Relaxed surfaces of GaW4B4 (Immm)

Miller indices refer to the conventional cell with roughly a = 3.1 Å, b = 3.1 Å, c = 19.5 Å. A slab's termination, or an adsorbate's site, needn't be the most stable one. Unless it was free, the lattice is the bulk crystal's, which may come from another functional.

A (001) slab (16 B, 4 Ga and 16 W atoms), relaxed in PBEsol:
36
Lattice="4.4164 0 0 0.0989 4.4153 0 0 0 34.4696" pbc="T T F"
Ga 0 0 7.465
W 2.208 0 9.01
W 0.049 2.208 9.01
B 2.258 2.208 9.604
B 0 0 9.74
B 3.328 1.113 10.683
B 1.188 3.302 10.683
W 1.144 1.118 11.434
W 3.372 3.297 11.434
W 3.337 1.104 13.169
W 1.178 3.311 13.169
B 1.13 1.105 13.911
B 3.386 3.31 13.911
B 2.208 0 14.904
B 0.049 2.208 14.904
W 0 0 15.609
W 2.258 2.208 15.606
Ga 2.208 0 17.235
Ga 0.049 2.208 17.235
W 0 0 18.864
W 2.258 2.208 18.861
B 2.208 0 19.565
B 0.049 2.208 19.565
B 1.128 1.103 20.558
B 3.387 3.312 20.558
W 3.337 1.104 21.301
W 1.178 3.312 21.301
W 1.114 1.089 23.035
W 3.401 3.326 23.035
B 3.346 1.094 23.786
B 1.169 3.321 23.786
B 2.258 2.208 24.73
B 0 0 24.866
W 2.208 0 25.459
W 0.049 2.208 25.459
Ga 2.258 2.208 27.005

A (001) slab (8 B, 2 Ga and 8 W atoms), relaxed in PBEsol with the first 8 atoms held:
18
Lattice="3.0877 0 0 0 3.1576 0 0 0 32.8406" pbc="T T F"
W 1.544 0 13.171
B 0 1.579 13.915
B 1.544 1.579 14.91
W 0 0 15.606
Ga 1.544 1.579 17.235
W 0 0 18.864
B 1.544 1.579 19.56
B 0 1.579 20.554
Ga 0 0 7.264
W 1.544 1.579 9.011
B 0 0 9.686
B 1.544 0 10.692
W 0 1.579 11.434
W 1.544 0 21.295
W 0 1.579 23.022
B 1.544 0 23.79
B 0 0 24.906
W 1.544 1.579 25.371
